Relaxed structures: Ca3IrNi6B2

In Ca3IrNi6B2, one B atom in 6 was replaced by C or Ga. All runs used one cell of 36 atoms, in which the atoms and the lattice relaxed.

Ca3IrNi6B2 (C2/m), relaxed in r2SCAN:
{"group": "C2/m", "cell": {"a": 8.841, "b": 5.106, "c": 7.753, "beta": 112.33}, "sites": [["B", "4i", 0.1701, 0.5, 0.0099], ["Ca", "2a", 0, 0, 0], ["Ca", "4i", 0.146, 0, 0.438], ["Ir", "2d", 0, 0.5, 0.5], ["Ni", "4i", 0.0577, 0.5, 0.1894], ["Ni", "8j", 0.1841, 0.2581, 0.8105]]}

Ca3IrNi6B2 (C2/m), relaxed in PBEsol:
{"group": "C2/m", "cell": {"a": 8.782, "b": 5.071, "c": 7.715, "beta": 112.29}, "sites": [["B", "4i", 0.1695, 0.5, 0.0082], ["Ca", "2a", 0, 0, 0], ["Ca", "4i", 0.1456, 0, 0.4369], ["Ir", "2d", 0, 0.5, 0.5], ["Ni", "4i", 0.059, 0.5, 0.1913], ["Ni", "8j", 0.1839, 0.2571, 0.8086]]}

C substituting for B in Ca3IrNi6B2 (C2/m), 1 in 6, relaxed in r2SCAN:
36
Lattice="0 2.9484 -7.1486 7.6595 4.4223 -0.0001 7.6595 -4.4223 0.0001" pbc="T T T"
B 5.08 -0.014 -7.073
B 10.239 -0.014 -7.073
B 7.66 4.452 -7.076
Ca 7.66 7.347 -7.147
Ni 6.436 0.766 -5.851
Ni 8.883 0.766 -5.851
Ni 7.66 2.886 -5.855
Ni 3.787 0.766 -5.785
Ni 11.532 0.766 -5.785
Ni 2.549 2.898 -5.786
Ni 12.77 2.898 -5.786
Ni 6.338 5.183 -5.788
Ni 8.981 5.183 -5.788
Ca 7.66 -1.466 -4.007
Ca 5.114 2.945 -4.02
Ca 10.205 2.945 -4.02
Ir 2.545 1.479 -3.563
Ir 7.66 1.466 -3.579
Ir 12.774 1.479 -3.563
Ca 5.109 0.002 -3.139
Ca 10.21 0.002 -3.139
Ca 7.66 4.42 -3.139
Ni 2.546 0.048 -1.356
Ni 12.773 0.048 -1.356
Ni 3.785 2.192 -1.357
Ni 6.423 2.181 -1.362
Ni 8.896 2.181 -1.362
Ni 11.534 2.192 -1.357
Ni 6.362 -2.223 -1.3
Ni 8.957 -2.223 -1.3
Ni 7.66 0.025 -1.305
C 7.66 -1.473 -0.086
B 5.108 2.947 -0.071
B 10.211 2.947 -0.071
Ca 5.086 0.012 -0.002
Ca 10.233 0.012 -0.002

C substituting for B in Ca3IrNi6B2 (C2/m), 1 in 6, relaxed in PBEsol:
36
Lattice="0 2.9297 -7.1105 7.6101 4.394 -0.0002 7.6101 -4.394 0.0002" pbc="T T T"
B 7.61 4.429 -7.051
Ca 7.61 7.299 -7.108
B 2.568 4.377 -7.047
B 12.652 4.377 -7.047
Ni 6.391 0.759 -5.816
Ni 8.829 0.759 -5.816
Ni 7.61 2.872 -5.819
Ni 3.768 0.759 -5.739
Ni 11.453 0.759 -5.739
Ni 2.533 2.886 -5.74
Ni 12.688 2.886 -5.74
Ni 6.303 5.146 -5.742
Ni 8.918 5.146 -5.742
Ca 7.61 -1.456 -3.99
Ca 5.081 2.926 -4.007
Ca 10.14 2.926 -4.007
Ir 7.61 1.455 -3.563
Ir 2.526 1.471 -3.543
Ir 12.694 1.471 -3.543
Ca 5.076 0.003 -3.115
Ca 10.144 0.003 -3.115
Ca 7.61 4.39 -3.115
Ni 2.53 0.041 -1.362
Ni 12.69 0.041 -1.362
Ni 3.767 2.182 -1.363
Ni 6.376 2.171 -1.369
Ni 8.844 2.171 -1.369
Ni 11.453 2.182 -1.363
Ni 6.323 -2.208 -1.301
Ni 8.898 -2.208 -1.301
Ni 7.61 0.023 -1.307
C 7.61 -1.463 -0.077
B 5.075 2.928 -0.057
B 10.145 2.928 -0.057
Ca 5.053 0.012 -0.002
Ca 10.167 0.012 -0.002

Ga substituting for B in Ca3IrNi6B2 (C2/m), 1 in 6, relaxed in r2SCAN:
36
Lattice="0 2.9598 -7.3073 7.6813 4.4367 -0.0013 7.6813 -4.4367 0.0013" pbc="T T T"
B 5.181 0.031 -7.257
B 10.181 0.031 -7.257
Ca 5.116 2.965 -7.292
Ca 10.246 2.965 -7.292
B 7.681 4.391 -7.248
Ni 3.812 0.759 -5.96
Ni 11.55 0.759 -5.96
Ni 2.566 2.917 -5.953
Ni 12.797 2.917 -5.953
Ni 6.356 5.198 -5.948
Ni 9.006 5.198 -5.948
Ni 6.327 0.705 -5.676
Ni 9.035 0.705 -5.676
Ni 7.681 3.046 -5.698
Ca 7.681 -1.498 -4.159
Ca 5.1 2.971 -4.104
Ca 10.263 2.971 -4.104
Ir 2.59 1.464 -3.707
Ir 12.773 1.464 -3.707
Ir 7.681 1.522 -3.633
Ca 5.098 -0.007 -3.155
Ca 10.264 -0.007 -3.155
Ca 7.681 4.459 -3.167
Ni 6.257 -2.299 -1.599
Ni 9.105 -2.299 -1.599
Ni 7.681 0.154 -1.573
Ni 2.582 0.04 -1.372
Ni 12.781 0.04 -1.372
Ni 3.816 2.184 -1.374
Ni 6.441 2.213 -1.368
Ni 8.921 2.213 -1.368
Ni 11.547 2.184 -1.374
B 5.117 2.959 -0.071
B 10.245 2.959 -0.071
Ga 7.681 -1.5 -0.034
Ca 7.681 4.416 -0.003

Ga substituting for B in Ca3IrNi6B2 (C2/m), 1 in 6, relaxed in PBEsol:
36
Lattice="0 2.9386 -7.2794 7.6218 4.4034 -0.0019 7.6218 -4.4034 0.0019" pbc="T T T"
Ca 5.074 2.945 -7.265
Ca 10.17 2.945 -7.265
B 5.16 0.042 -7.241
B 10.084 0.042 -7.241
B 7.622 4.34 -7.233
Ni 3.788 0.753 -5.929
Ni 11.456 0.753 -5.929
Ni 2.545 2.903 -5.923
Ni 12.699 2.903 -5.923
Ni 6.312 5.157 -5.919
Ni 8.932 5.157 -5.919
Ni 6.272 0.698 -5.622
Ni 8.972 0.698 -5.622
Ni 7.622 3.03 -5.647
Ca 7.622 -1.489 -4.163
Ca 5.058 2.952 -4.095
Ca 10.186 2.952 -4.095
Ir 2.574 1.453 -3.696
Ir 12.67 1.453 -3.696
Ir 7.622 1.514 -3.612
Ca 5.059 -0.008 -3.13
Ca 10.185 -0.008 -3.13
Ca 7.622 4.43 -3.146
Ni 6.235 -2.267 -1.614
Ni 9.009 -2.267 -1.614
Ni 7.622 0.121 -1.584
Ni 2.554 0.04 -1.381
Ni 12.689 0.04 -1.381
Ni 3.781 2.173 -1.382
Ni 6.388 2.19 -1.375
Ni 8.856 2.19 -1.375
Ni 11.462 2.173 -1.382
B 5.077 2.938 -0.067
B 10.167 2.938 -0.067
Ga 7.622 -1.493 -0.003
Ca 7.622 4.379 -0.008
